Relaxed point defects in Zn2AlO2N (Pca21)

Each is one defect in a periodic cell, named by the atoms that it adds and removes. Nearby atoms may have rearranged, and its site needn't be the most stable one. Unless it was free, the lattice is the bulk crystal's, which may come from another functional.

Zn in place of one O atom (Al16N16O31Zn33, charge +3, atomic moments summing to 0.6 μB), relaxed in r2SCAN+rVV10:
96
Lattice="-10.9684 0 0 -5.4842 9.5769 0 -5.4842 0 -10.2203" pbc="T T T"
Zn -7.876 2.23 -10.216
Zn -10.454 3.927 -10.112
Zn -18.707 5.616 -10.129
Zn -15.369 5.18 -9.057
N -10.438 0.664 -8.375
N -4.945 0.683 -8.38
N -18.665 8.859 -8.372
N -13.17 8.905 -8.375
O -13.46 5.573 -8.269
O -13.318 2.236 -8.193
O -7.869 2.296 -8.169
O -7.875 5.569 -8.158
O -16.058 7.234 -8.222
O -10.627 7.271 -8.182
O -10.629 3.97 -8.142
Al -14.181 0.706 -7.683
Al -8.714 0.731 -7.683
Zn -8.691 7.323 -7.664
Al -16.932 8.825 -7.697
Al -11.446 8.815 -7.685
Zn -6.008 2.093 -7.63
Zn -11.358 2.219 -7.633
Zn -11.456 5.613 -7.564
Zn -14.096 7.384 -7.612
Zn -8.763 3.946 -7.521
Zn -13.949 3.853 -7.444
Zn -17.132 5.768 -7.385
N -14.251 0.667 -5.824
N -8.764 0.677 -5.822
N -16.99 8.851 -5.836
N -11.513 8.884 -5.823
O -5.867 2.272 -5.672
O -11.358 2.257 -5.589
O -14.104 3.968 -5.568
O -11.394 5.576 -5.592
O -14.089 7.289 -5.628
O -8.617 7.284 -5.629
O -8.655 3.974 -5.548
O -16.862 5.581 -5.534
Al -10.495 0.699 -5.142
Al -5.012 0.723 -5.135
Zn -13.31 2.207 -5.082
Zn -7.824 2.239 -5.103
Zn -16.018 7.331 -5.068
Zn -10.562 7.321 -5.121
Al -18.724 8.822 -5.133
Al -13.241 8.837 -5.124
Zn -10.533 3.938 -4.983
Zn -5.021 3.917 -5.006
Zn -13.262 5.631 -4.976
Zn -7.802 5.624 -4.969
N -10.416 0.631 -3.278
N -4.953 0.689 -3.277
N -13.178 8.878 -3.265
N -7.68 8.894 -3.265
O -7.839 2.25 -3.066
O -13.371 2.265 -3.073
O -5.079 3.947 -3.059
O -16.052 7.287 -3.067
O -10.579 7.322 -3.058
O -13.303 5.59 -3.011
O -7.804 5.619 -2.999
O -10.577 3.953 -2.903
Zn -11.471 2.118 -2.688
Al -8.699 0.715 -2.573
Al -3.234 0.718 -2.574
Zn -8.583 3.941 -2.554
Zn -8.634 7.346 -2.567
Al -16.921 8.803 -2.571
Al -11.454 8.865 -2.595
Zn -5.886 2.24 -2.54
Zn -14.187 3.946 -2.452
Zn -5.887 5.604 -2.505
Zn -11.445 5.692 -2.534
Zn -14.122 7.326 -2.536
Zn -10.597 3.763 -0.771
N -8.783 0.695 -0.703
N -3.307 0.658 -0.705
N -6.025 8.834 -0.703
N -11.545 8.94 -0.728
O -11.45 2.136 -0.572
O -5.883 2.295 -0.505
O -3.096 3.978 -0.488
O -5.777 5.569 -0.529
O -14.055 7.286 -0.506
O -8.614 7.287 -0.509
O -8.685 4.036 -0.447
O -11.241 5.574 -0.374
Zn -7.605 5.666 -0.085
Zn -10.54 7.459 -0.099
Al -10.513 0.683 -0.033
Al -5.035 0.76 -0.023
Zn -7.823 2.258 -0.01
Zn -5.028 7.305 -0.008
Al -13.258 8.846 -0.02
Al -7.756 8.836 -0.023

Zn in place of one N atom (Al16N15O32Zn33, charge +3), relaxed in r2SCAN+rVV10:
96
Lattice="-10.9684 0 0 -5.4842 9.5769 0 -5.4842 0 -10.2203" pbc="T T T"
Al -10.496 0.743 -10.195
Zn -13.285 2.286 -10.189
Zn -15.983 3.976 -10.19
Zn -18.714 5.616 -10.165
Zn -13.257 5.606 -10.168
Zn -16.029 7.328 -10.212
Al -13.252 8.858 -10.203
Zn -10.513 3.957 -10.129
Zn -15.671 0.256 -9.183
N -18.685 8.895 -8.355
N -10.427 0.671 -8.315
N -13.194 8.858 -8.327
O -7.773 2.195 -8.179
O -16.054 3.857 -8.225
O -10.505 3.961 -8.154
O -13.301 5.594 -8.199
O -7.806 5.598 -8.199
O -16.102 7.276 -8.166
O -10.57 7.329 -8.202
O -13.27 2.291 -8.141
Zn -5.836 2.127 -7.704
Zn -14.18 7.259 -7.661
Al -8.697 0.719 -7.622
Zn -11.3 2.276 -7.61
Zn -8.602 3.925 -7.637
Zn -14.192 3.98 -7.608
Zn -16.904 5.532 -7.623
Zn -11.431 5.57 -7.629
Zn -8.611 7.272 -7.625
Al -16.898 8.811 -7.64
Al -13.916 0.779 -7.504
Al -11.605 8.595 -7.504
N -16.993 8.887 -5.752
N -14.246 0.659 -5.742
N -8.772 0.668 -5.732
O -5.829 2.208 -5.694
O -8.556 3.949 -5.667
O -14.124 3.976 -5.652
O -16.831 5.564 -5.66
O -11.372 5.617 -5.673
N -11.511 8.846 -5.728
O -14.089 7.285 -5.623
O -8.599 7.285 -5.615
O -11.348 2.268 -5.525
Zn -10.425 4.015 -5.155
Al -10.504 0.731 -5.059
Al -5.021 0.709 -5.082
Zn -13.341 2.292 -5.115
Zn -7.765 2.253 -5.126
Zn -5.028 3.92 -5.056
Zn -7.724 5.595 -5.051
Zn -16.031 7.263 -5.143
Zn -10.521 7.265 -5.053
Al -13.261 8.799 -5.072
Al -7.761 8.794 -5.073
Zn -13.234 5.592 -5.047
N -4.959 0.669 -3.23
O -10.49 4.075 -3.178
N -13.162 8.837 -3.215
N -7.715 8.867 -3.216
N -10.459 0.722 -3.068
O -13.429 2.272 -3.103
O -7.815 2.263 -3.066
O -5.109 3.945 -3.092
O -13.298 5.561 -3.076
O -7.818 5.61 -3.085
O -16.058 7.254 -3.078
O -10.578 7.302 -3.046
Zn -11.549 2.544 -2.893
Al -8.57 0.722 -2.612
Zn -14.113 7.255 -2.552
Al -16.978 8.692 -2.619
Al -3.238 0.723 -2.54
Zn -5.867 2.246 -2.512
Zn -14.235 3.978 -2.455
Zn -8.655 3.964 -2.504
Zn -11.433 5.628 -2.478
Zn -5.964 5.561 -2.492
Zn -8.66 7.279 -2.516
Al -11.418 8.819 -2.54
Al -10.617 0.947 -1.176
N -3.28 0.69 -0.671
O -11.437 2.415 -0.744
N -11.507 8.908 -0.675
N -5.99 8.945 -0.67
N -8.837 0.704 -0.649
O -5.878 2.265 -0.478
O -8.624 3.958 -0.533
O -3.163 3.989 -0.497
O -11.356 5.625 -0.515
O -5.89 5.6 -0.518
O -14.096 7.319 -0.51
O -8.585 7.319 -0.488
Zn -2.349 2.279 -0.008
Zn -5.057 7.273 -0.043
Al -13.218 8.822 -0.022

Zn in place of one N atom (Al16N15O32Zn33, charge +5), loosely relaxed in r2SCAN+rVV10:
96
Lattice="-10.9684 0 0 -5.4842 9.5769 0 -5.4842 0 -10.2203" pbc="T T T"
Al -10.499 0.719 -10.203
Zn -15.963 3.949 -10.17
Zn -10.552 3.983 -10.206
Zn -13.229 5.564 -10.179
Zn -18.702 5.669 -10.17
Zn -6.471 0.883 -9.161
N -18.625 8.879 -8.356
N -13.061 8.965 -8.397
N -10.399 0.677 -8.32
O -7.766 2.217 -8.197
O -13.271 2.311 -8.165
O -10.528 3.916 -8.224
O -15.975 4.016 -8.201
O -13.244 5.644 -8.2
O -7.767 5.607 -8.204
O -16.032 7.328 -8.206
O -10.522 7.252 -8.203
Zn -8.7 4.025 -7.664
Zn -14.188 7.229 -7.666
Al -8.722 0.752 -7.58
Zn -11.289 2.266 -7.592
Zn -14.116 4.011 -7.583
Zn -11.386 5.504 -7.622
Zn -16.886 5.675 -7.614
Zn -8.583 7.293 -7.635
Al -16.865 8.82 -7.644
Al -13.764 0.767 -7.529
Al -11.624 8.341 -7.449
Zn -6.144 2.849 -7.323
N -14.253 0.677 -5.803
N -16.974 8.89 -5.757
N -11.484 8.854 -5.761
N -8.755 0.675 -5.728
O -8.552 3.95 -5.715
O -16.811 5.578 -5.662
O -11.329 5.615 -5.673
O -14.048 7.315 -5.687
O -5.838 2.273 -5.563
O -14.083 3.992 -5.631
O -8.584 7.279 -5.63
O -11.332 2.26 -5.495
Al -5.012 0.725 -5.1
Zn -13.334 2.292 -5.099
Zn -7.815 2.269 -5.054
Zn -10.408 4.014 -5.092
Zn -7.71 5.589 -5.055
Zn -16.004 7.277 -5.121
Al -18.723 8.79 -5.1
Al -13.237 8.816 -5.071
Al -10.485 0.714 -5.042
Zn -15.917 4.008 -4.959
Zn -13.19 5.625 -5.049
Zn -10.485 7.267 -5.029
N -4.944 0.662 -3.252
N -13.128 8.842 -3.243
N -7.715 8.864 -3.244
O -7.787 2.292 -3.079
O -10.511 4.009 -3.108
O -13.28 5.618 -3.102
O -7.805 5.583 -3.102
O -16.047 7.278 -3.093
O -10.569 7.286 -3.051
N -10.42 0.702 -3.019
O -13.377 2.276 -3.05
O -5.086 3.97 -3.036
Zn -11.467 2.396 -2.934
Al -8.507 0.738 -2.609
Al -3.232 0.712 -2.574
Zn -8.65 7.248 -2.58
Al -16.98 8.712 -2.623
Zn -5.841 2.249 -2.529
Zn -14.191 4.037 -2.521
Zn -8.647 3.963 -2.477
Zn -11.429 5.613 -2.486
Zn -5.954 5.602 -2.484
Zn -14.108 7.296 -2.537
Al -11.403 8.81 -2.541
Al -10.438 0.782 -1.004
N -8.67 0.701 -0.73
N -3.267 0.656 -0.685
N -11.483 8.878 -0.676
N -6.042 8.896 -0.695
O -5.829 2.253 -0.497
O -8.623 3.938 -0.513
O -3.179 4.078 -0.545
O -11.361 5.552 -0.525
O -5.885 5.643 -0.519
O -8.637 7.227 -0.524
O -14.088 7.334 -0.511
O -11.336 2.156 -0.282
Zn -2.526 2.372 -0.236
Al -7.826 8.727 -0.124
Zn -7.763 2.272 -0.002
Zn -10.585 7.272 -0.043
Zn -5.031 7.322 -0.021
Al -13.215 8.838 -0.018

Zn in place of one N atom (Al16N15O32Zn33, charge -1), loosely relaxed in r2SCAN+rVV10:
96
Lattice="-10.9684 0 0 -5.4842 9.5769 0 -5.4842 0 -10.2203" pbc="T T T"
Zn -7.793 2.245 -10.21
Zn -18.69 5.586 -10.167
Zn -13.243 5.574 -10.161
Zn -15.99 3.911 -10.112
N -10.417 0.672 -8.393
N -18.601 8.848 -8.406
N -13.153 8.908 -8.395
Zn -5.278 1.253 -8.286
O -10.642 3.969 -8.26
O -13.294 2.261 -8.218
O -8.065 2.359 -8.234
O -16.06 4.213 -8.187
O -13.333 5.591 -8.195
O -7.857 5.643 -8.203
O -10.601 7.259 -8.194
O -16.035 7.357 -8.212
Al -13.995 0.705 -7.695
Al -8.689 0.768 -7.693
Zn -11.339 2.255 -7.693
Zn -14.127 7.294 -7.699
Zn -8.664 7.332 -7.677
Al -16.879 8.847 -7.699
Zn -14.227 3.935 -7.616
Zn -8.812 4.059 -7.635
Zn -11.482 5.566 -7.609
Zn -16.969 5.769 -7.578
Al -11.511 8.667 -7.611
Zn -6.25 2.865 -7.195
N -14.257 0.671 -5.858
N -8.763 0.663 -5.82
N -16.997 8.891 -5.832
N -11.493 8.859 -5.791
O -8.622 3.968 -5.669
O -14.082 7.305 -5.666
O -8.603 7.304 -5.654
O -11.337 2.245 -5.646
O -14.085 3.964 -5.64
O -16.861 5.617 -5.609
O -11.347 5.596 -5.649
Al -5.035 0.77 -5.153
O -5.91 2.371 -5.208
Al -10.497 0.72 -5.14
Zn -7.886 2.25 -5.061
Zn -13.289 2.253 -5.138
Zn -10.501 3.95 -5.06
Zn -13.221 5.616 -5.065
Zn -16.019 7.318 -5.135
Zn -10.528 7.287 -5.083
Al -18.731 8.822 -5.146
Al -13.238 8.82 -5.137
Zn -7.772 5.603 -5.045
Zn -15.904 4.061 -4.93
N -10.408 0.65 -3.261
N -4.907 0.631 -3.276
N -13.136 8.851 -3.288
N -7.676 8.869 -3.291
O -13.317 2.233 -3.11
O -7.859 2.259 -3.057
O -10.563 3.935 -3.097
O -13.288 5.591 -3.1
O -7.823 5.585 -3.082
O -16.043 7.28 -3.113
O -10.562 7.273 -3.073
O -5.033 3.988 -2.974
Al -8.643 0.699 -2.636
Al -3.195 0.709 -2.588
Zn -11.384 2.242 -2.601
Zn -5.874 2.238 -2.644
Zn -14.101 7.288 -2.574
Zn -8.627 7.296 -2.561
Al -16.916 8.786 -2.641
Al -11.404 8.81 -2.591
Zn -14.111 3.943 -2.488
Zn -8.699 3.954 -2.476
Zn -11.416 5.582 -2.501
Zn -5.953 5.616 -2.486
N -8.648 0.624 -0.79
N -6.008 8.806 -0.777
N -3.242 0.663 -0.723
N -11.454 8.847 -0.726
O -5.837 2.22 -0.567
O -11.308 2.175 -0.522
O -8.629 3.931 -0.515
O -3.107 3.953 -0.531
O -11.341 5.563 -0.543
O -5.882 5.585 -0.522
O -14.064 7.281 -0.536
O -8.571 7.291 -0.528
Al -10.393 0.622 -0.313
Zn -7.774 2.236 -0.054
Al -13.176 8.789 -0.057
Al -7.727 8.821 -0.051
Al -4.982 0.708 -0.047
Zn -5.006 3.921 -0.011
Zn -10.516 7.265 -0.031
Zn -5.036 7.266 -0.013

Zn in place of one N atom (Al16N15O32Zn33, charge +4, atomic moments summing to 0.6 μB), loosely relaxed in r2SCAN+rVV10:
96
Lattice="-10.9684 0 0 -5.4842 9.5769 0 -5.4842 0 -10.2203" pbc="T T T"
Al -10.5 0.725 -10.214
Zn -15.972 3.945 -10.185
Zn -10.523 3.971 -10.175
Zn -18.709 5.649 -10.168
Zn -13.232 5.587 -10.171
Zn -6.148 0.877 -9.006
N -18.647 8.893 -8.36
N -13.069 8.962 -8.396
N -10.397 0.685 -8.331
O -7.742 2.223 -8.2
O -13.308 2.298 -8.176
O -10.534 3.918 -8.193
O -15.988 4.029 -8.213
O -13.26 5.648 -8.197
O -7.777 5.601 -8.201
O -10.532 7.249 -8.193
O -16.038 7.34 -8.191
Zn -8.681 3.995 -7.655
Zn -14.157 7.282 -7.677
Zn -8.586 7.29 -7.651
Al -16.885 8.842 -7.65
Al -13.939 0.762 -7.596
Al -8.703 0.754 -7.611
Zn -11.333 2.252 -7.612
Zn -14.123 4.016 -7.601
Zn -11.4 5.524 -7.614
Zn -16.89 5.676 -7.613
Al -11.556 8.449 -7.472
Zn -6.029 2.734 -7.339
N -14.271 0.671 -5.817
N -16.982 8.894 -5.764
N -8.755 0.674 -5.745
O -8.57 3.956 -5.697
O -16.82 5.577 -5.656
O -11.349 5.604 -5.659
O -14.066 7.307 -5.675
N -11.487 8.839 -5.74
O -14.098 3.983 -5.644
O -8.59 7.28 -5.639
O -11.341 2.257 -5.515
O -5.842 2.272 -5.528
Al -10.489 0.718 -5.061
Al -5.017 0.713 -5.085
Zn -13.339 2.276 -5.128
Zn -7.821 2.27 -5.068
Zn -10.429 4.001 -5.098
Zn -7.719 5.595 -5.053
Zn -16.015 7.283 -5.133
Al -18.734 8.801 -5.119
Al -13.241 8.807 -5.084
Zn -13.214 5.618 -5.049
Zn -10.496 7.254 -5.033
Zn -4.957 4.011 -4.95
N -7.716 8.873 -3.26
N -4.948 0.661 -3.24
N -13.132 8.834 -3.25
O -13.381 2.269 -3.08
O -7.792 2.295 -3.084
O -10.519 4.006 -3.108
O -13.291 5.602 -3.093
O -7.806 5.596 -3.093
O -16.054 7.272 -3.096
N -10.418 0.699 -3.044
O -5.082 3.972 -3.024
O -10.568 7.283 -3.047
Zn -11.475 2.39 -2.907
Al -8.511 0.735 -2.625
Al -3.232 0.716 -2.569
Zn -8.647 7.271 -2.564
Al -16.982 8.714 -2.633
Zn -5.846 2.25 -2.527
Zn -14.185 4.006 -2.492
Zn -8.653 3.968 -2.487
Zn -11.434 5.614 -2.485
Zn -5.956 5.6 -2.464
Zn -14.115 7.29 -2.542
Al -11.406 8.807 -2.541
Al -10.442 0.78 -1.023
N -8.67 0.704 -0.748
N -3.28 0.665 -0.694
N -11.49 8.877 -0.677
N -6.033 8.893 -0.709
O -5.839 2.262 -0.496
O -8.623 3.955 -0.521
O -3.153 4.028 -0.521
O -11.36 5.568 -0.522
O -5.875 5.627 -0.501
O -14.089 7.325 -0.514
O -8.615 7.265 -0.512
O -11.355 2.173 -0.368
Zn -2.451 2.318 -0.14
Al -7.801 8.783 -0.089
Zn -7.772 2.279 -0.009
Zn -10.567 7.286 -0.024
Zn -5.037 7.322 -0.013
Al -13.222 8.837 -0.022

Al in place of one O atom (Al17N16O31Zn32, charge +1), loosely relaxed in r2SCAN+rVV10:
96
Lattice="-10.9684 0 0 -5.4842 9.5769 0 -5.4842 0 -10.2203" pbc="T T T"
Zn -13.312 2.29 -10.189
Zn -10.614 7.31 -10.203
Zn -15.994 7.352 -10.197
Zn -10.483 3.938 -10.116
Zn -13.262 5.56 -10.113
Zn -16.11 3.936 -10.011
Al -7.45 3.847 -8.982
N -10.455 0.642 -8.378
N -15.903 0.794 -8.384
N -18.663 8.851 -8.38
N -13.169 8.959 -8.382
O -13.343 2.294 -8.152
O -10.761 4.007 -8.169
O -7.919 5.385 -8.223
O -16.081 7.208 -8.168
O -10.577 7.366 -8.18
O -8.137 2.471 -8.142
O -13.341 5.625 -8.147
Al -14.161 0.73 -7.687
Al -8.718 0.801 -7.707
Zn -11.43 2.202 -7.677
Zn -16.424 2.61 -7.722
Zn -8.596 7.229 -7.728
Zn -14.113 7.37 -7.671
Al -16.924 8.771 -7.693
Al -11.432 8.932 -7.696
Zn -16.44 5.308 -7.574
Zn -11.509 5.725 -7.569
Zn -14.279 4.002 -7.49
Zn -9.153 4.058 -7.193
N -14.233 0.663 -5.816
N -8.741 0.708 -5.841
N -16.973 8.865 -5.833
N -11.494 8.912 -5.837
O -5.834 2.309 -5.687
O -8.571 7.265 -5.686
O -11.326 2.247 -5.624
O -16.84 5.565 -5.638
O -11.339 5.633 -5.6
O -14.072 7.319 -5.618
O -13.973 3.981 -5.444
O -8.66 3.988 -5.4
Al -10.467 0.702 -5.159
Al -5.015 0.761 -5.169
Zn -10.504 7.364 -5.152
Al -18.707 8.804 -5.164
Al -13.222 8.867 -5.154
Zn -13.268 2.209 -5.114
Zn -7.762 2.254 -5.125
Zn -16.036 7.289 -5.145
Zn -15.906 3.955 -5.025
Zn -10.604 3.953 -4.964
Zn -7.705 5.634 -4.987
Zn -13.206 5.683 -4.968
N -10.387 0.622 -3.298
N -4.964 0.701 -3.3
N -13.148 8.907 -3.286
N -7.677 8.853 -3.294
O -7.834 2.285 -3.067
O -16.088 7.274 -3.092
O -10.545 7.343 -3.11
O -13.317 2.227 -2.988
O -10.584 3.976 -3.036
O -5.046 3.973 -3.029
O -7.818 5.578 -3.015
O -13.285 5.641 -2.932
Zn -11.298 2.211 -2.684
Al -8.667 0.743 -2.584
Al -3.246 0.66 -2.643
Zn -5.899 2.257 -2.554
Zn -14.14 3.952 -2.571
Zn -14.17 7.392 -2.631
Al -16.918 8.818 -2.593
Al -11.43 8.847 -2.593
Zn -5.944 5.602 -2.452
Zn -11.336 5.665 -2.532
Zn -8.614 7.299 -2.537
Zn -8.708 3.943 -2.439
N -3.338 0.58 -0.766
N -8.732 0.708 -0.713
O -11.267 2.202 -0.691
N -11.514 8.871 -0.719
N -6.024 8.892 -0.715
O -11.293 5.655 -0.564
O -14.171 7.392 -0.561
Zn -2.202 2.05 -0.513
O -5.852 2.278 -0.51
O -5.876 5.564 -0.482
O -8.577 7.27 -0.5
O -8.753 3.965 -0.445
O -2.996 3.952 -0.342
Zn -13.179 5.834 -0.32
Al -10.462 0.726 -0.045
Al -5.04 0.719 -0.02
Al -7.753 8.808 -0.019
Al -13.239 8.87 -0.028

Al in place of one O atom (Al17N16O31Zn32, charge +3), loosely relaxed in r2SCAN+rVV10:
96
Lattice="-10.9684 0 0 -5.4842 9.5769 0 -5.4842 0 -10.2203" pbc="T T T"
Al -16.016 0.805 -10.2
Zn -13.248 2.272 -10.197
Zn -16.071 7.281 -10.212
Zn -10.646 7.393 -10.215
Zn -10.478 3.934 -10.116
Zn -13.154 5.63 -10.107
Zn -15.689 4.03 -9.725
Al -18.143 3.855 -9.33
N -10.409 0.697 -8.386
O -7.689 5.305 -8.35
N -18.648 8.865 -8.376
N -13.155 8.928 -8.382
N -4.933 0.717 -8.344
O -7.76 2.48 -8.262
O -10.613 3.993 -8.163
O -16.068 7.253 -8.186
O -10.561 7.298 -8.192
O -13.348 2.293 -8.144
O -13.347 5.598 -8.135
Al -14.16 0.718 -7.667
Al -8.655 0.812 -7.738
Zn -11.393 2.239 -7.658
Zn -8.592 7.242 -7.741
Zn -14.116 7.364 -7.65
Al -16.897 8.822 -7.699
Al -11.423 8.844 -7.68
Zn -5.745 2.319 -7.602
Zn -16.714 5.466 -7.635
Zn -11.471 5.653 -7.553
Zn -14.184 3.967 -7.511
Zn -8.895 4.011 -7.343
N -8.738 0.743 -5.866
N -14.24 0.677 -5.799
N -16.966 8.898 -5.838
N -11.496 8.877 -5.824
O -16.821 5.565 -5.697
O -8.576 7.256 -5.717
O -11.348 2.286 -5.615
O -5.84 2.294 -5.642
O -11.374 5.603 -5.585
O -14.083 7.317 -5.605
O -14.095 3.99 -5.543
O -8.623 3.995 -5.484
Al -10.476 0.746 -5.155
Zn -16.045 7.313 -5.159
Al -18.707 8.802 -5.181
Al -13.234 8.878 -5.155
Al -5.019 0.724 -5.147
Zn -13.278 2.234 -5.121
Zn -7.791 2.258 -5.066
Zn -10.521 7.32 -5.121
Zn -10.532 3.965 -4.98
Zn -5.025 3.962 -4.976
Zn -7.7 5.644 -4.994
Zn -13.229 5.664 -4.973
N -10.427 0.691 -3.268
N -4.997 0.672 -3.293
N -7.695 8.828 -3.315
N -13.184 8.938 -3.283
O -16.118 7.306 -3.107
O -10.591 7.291 -3.055
O -13.326 2.216 -2.951
O -7.837 2.295 -3.049
O -10.557 3.977 -3.016
O -5.073 3.975 -3.012
O -7.803 5.589 -3.037
O -13.299 5.638 -2.893
Al -3.278 0.61 -2.677
Zn -14.212 7.423 -2.685
Al -8.699 0.771 -2.563
Zn -5.901 2.239 -2.555
Zn -11.314 2.271 -2.604
Zn -14.172 3.942 -2.6
Al -11.469 8.824 -2.583
Al -16.947 8.852 -2.6
Zn -8.636 7.289 -2.541
Zn -8.673 3.964 -2.444
Zn -11.345 5.611 -2.44
Zn -5.942 5.63 -2.449
N -3.401 0.494 -0.802
N -8.805 0.774 -0.687
N -11.565 8.838 -0.706
N -6.071 8.983 -0.72
Zn -2.342 1.987 -0.638
O -14.232 7.463 -0.59
O -5.827 2.27 -0.517
O -8.581 4 -0.459
O -5.8 5.597 -0.484
Zn -13.339 5.865 -0.491
O -8.629 7.235 -0.494
O -2.969 3.923 -0.406
O -11.451 5.401 -0.37
O -11.45 2.467 -0.308
Al -5.066 0.689 -0.026
Al -7.793 8.783 -0.019
Al -13.291 8.908 -0.021

Al in place of one O atom (Al17N16O31Zn32, charge +5), loosely relaxed in r2SCAN+rVV10:
96
Lattice="-10.9684 0 0 -5.4842 9.5769 0 -5.4842 0 -10.2203" pbc="T T T"
Al -16.016 0.804 -10.175
Zn -13.25 2.264 -10.214
Zn -16.066 7.278 -10.211
Zn -10.484 3.954 -10.05
O -17.021 5.262 -10.144
Zn -13.172 5.621 -10.086
Al -18.147 3.973 -9.343
N -10.412 0.731 -8.39
N -18.646 8.855 -8.374
N -13.152 8.934 -8.377
N -4.923 0.649 -8.335
O -13.338 2.25 -8.159
O -7.768 2.527 -8.234
O -7.748 5.265 -8.174
O -10.574 7.258 -8.173
O -16.028 7.359 -8.207
O -10.646 3.997 -8.071
O -13.329 5.621 -8.099
Zn -8.624 7.241 -7.786
Al -14.169 0.695 -7.657
Al -8.683 0.79 -7.739
Al -11.425 8.787 -7.683
Al -16.902 8.887 -7.706
Zn -11.384 2.228 -7.631
Zn -14.112 7.381 -7.634
Zn -6 1.971 -7.528
Zn -11.446 5.668 -7.461
Zn -17.045 5.941 -7.511
Zn -13.813 3.93 -7.444
Zn -8.911 3.945 -7.262
N -8.732 0.742 -5.874
N -14.245 0.661 -5.796
N -16.967 8.892 -5.848
N -11.5 8.889 -5.831
O -16.806 5.584 -5.667
O -8.559 7.26 -5.742
O -5.846 2.283 -5.636
O -14.097 7.335 -5.599
O -11.361 2.273 -5.548
O -14.096 3.969 -5.529
O -8.623 3.985 -5.383
O -11.39 5.597 -5.402
Al -10.46 0.711 -5.162
Zn -10.461 7.386 -5.167
Al -18.699 8.803 -5.173
Al -5.009 0.719 -5.121
Zn -13.319 2.201 -5.093
Zn -7.779 2.227 -5.05
Zn -16.044 7.341 -5.102
Al -13.227 8.881 -5.148
Zn -10.507 3.916 -4.972
Zn -5.041 3.952 -5.01
Zn -13.336 5.674 -5.011
Zn -7.698 5.669 -4.992
N -10.4 0.655 -3.279
N -4.982 0.686 -3.276
N -13.17 8.932 -3.282
N -7.68 8.851 -3.31
O -7.802 2.246 -3.061
O -7.772 5.662 -3.056
O -16.115 7.305 -3.085
O -10.54 7.349 -3.086
O -13.338 2.231 -2.957
O -5.102 3.983 -3.047
Zn -11.369 5.675 -3.022
O -13.309 5.621 -2.859
Zn -11.39 2.206 -2.847
O -10.54 3.964 -2.816
Zn -14.237 7.474 -2.665
Al -3.269 0.616 -2.648
Zn -14.236 3.911 -2.557
Zn -8.448 3.969 -2.581
Al -16.945 8.844 -2.575
Al -11.459 8.845 -2.578
Al -8.689 0.757 -2.546
Zn -5.87 2.243 -2.515
Zn -8.609 7.326 -2.506
Zn -5.921 5.632 -2.412
N -3.382 0.507 -0.781
Zn -13.218 5.847 -0.771
N -8.813 0.764 -0.679
Zn -10.33 3.976 -0.709
N -11.555 8.83 -0.704
N -6.06 8.976 -0.703
O -8.469 3.995 -0.564
O -14.192 7.417 -0.579
Zn -2.341 2.003 -0.543
O -5.817 2.285 -0.494
O -5.811 5.594 -0.456
O -8.641 7.228 -0.475
O -2.996 3.947 -0.398
O -11.487 2.503 -0.083
Al -5.06 0.701 -0.03
Zn -5.131 7.371 -0.003
Al -7.786 8.778 -0.012
Al -13.288 8.887 -0.019

Al in place of one O atom (Al17N16O31Zn32, charge -1, atomic moments summing to 1.1 μB), loosely relaxed in r2SCAN+rVV10:
96
Lattice="-10.9684 0 0 -5.4842 9.5769 0 -5.4842 0 -10.2203" pbc="T T T"
Zn -10.446 3.953 -10.163
Zn -13.181 5.609 -10.204
Zn -16.042 7.279 -10.198
Zn -18.626 5.582 -10.11
N -4.962 0.627 -8.365
N -10.458 0.706 -8.391
N -13.205 8.848 -8.355
N -18.673 8.93 -8.365
O -13.265 2.244 -8.201
O -7.946 2.167 -8.209
O -10.474 3.959 -8.187
O -13.191 5.618 -8.229
O -8.032 5.751 -8.18
O -10.637 7.3 -8.219
O -16.097 7.414 -8.161
Al -16.45 4.135 -8.146
Zn -14.147 3.967 -7.757
Al -8.758 0.668 -7.688
Al -14.197 0.771 -7.681
Zn -11.342 2.292 -7.676
Zn -14.148 7.241 -7.687
Zn -8.762 7.453 -7.669
Al -11.476 8.792 -7.692
Al -16.953 8.925 -7.687
Zn -8.544 3.953 -7.608
Zn -11.349 5.58 -7.614
Zn -6.048 2.005 -7.505
Zn -17.237 6.084 -7.25
N -8.788 0.65 -5.817
N -14.262 0.68 -5.809
N -17.01 8.904 -5.816
N -11.512 8.873 -5.82
O -14.085 3.968 -5.703
O -11.363 2.258 -5.634
O -8.637 3.964 -5.612
O -11.361 5.598 -5.638
O -14.09 7.305 -5.637
O -8.629 7.332 -5.626
O -5.907 2.173 -5.485
O -16.912 5.757 -5.331
Zn -16.029 3.984 -5.242
Al -10.511 0.736 -5.125
Al -5.004 0.682 -5.076
Zn -7.85 2.232 -5.116
Zn -13.33 2.271 -5.133
Zn -10.519 3.943 -5.087
Zn -13.262 5.598 -5.101
Zn -10.573 7.308 -5.109
Al -18.73 8.849 -5.112
Al -13.238 8.827 -5.127
Zn -7.859 5.624 -4.989
Zn -15.979 7.426 -5.011
N -10.416 0.664 -3.267
N -13.153 8.871 -3.258
N -4.916 0.641 -3.221
O -5.071 3.954 -3.188
N -7.666 8.885 -3.247
O -7.832 2.217 -3.097
O -13.332 2.261 -3.094
O -10.554 3.953 -3.115
O -13.318 5.585 -3.129
O -10.579 7.302 -3.092
O -7.845 5.634 -3.039
O -16.027 7.33 -3.002
Al -8.687 0.708 -2.57
Al -3.187 0.728 -2.555
Zn -11.385 2.242 -2.611
Zn -5.871 2.26 -2.613
Zn -8.653 3.929 -2.615
Zn -11.441 5.6 -2.568
Zn -5.927 5.591 -2.573
Al -11.428 8.819 -2.552
Zn -14.198 3.954 -2.52
Zn -14.078 7.292 -2.53
Zn -8.649 7.337 -2.526
Al -16.911 8.841 -2.541
N -8.752 0.665 -0.702
N -3.245 0.686 -0.693
O -8.415 3.946 -0.692
N -11.489 8.877 -0.689
N -6.015 8.879 -0.681
O -11.3 2.24 -0.615
O -5.813 2.266 -0.56
O -3.093 3.976 -0.551
O -11.32 5.601 -0.635
O -5.816 5.582 -0.582
O -14.042 7.283 -0.508
O -8.601 7.3 -0.503
Zn -10.276 3.941 -0.105
Al -10.489 0.733 -0.019
Al -4.988 0.737 -0.036
Zn -7.756 2.23 -0.025
Zn -2.255 2.271 -0.006
Zn -5.035 7.293 -0.042
Al -13.225 8.83 -0.011
Al -7.749 8.829 -0.002
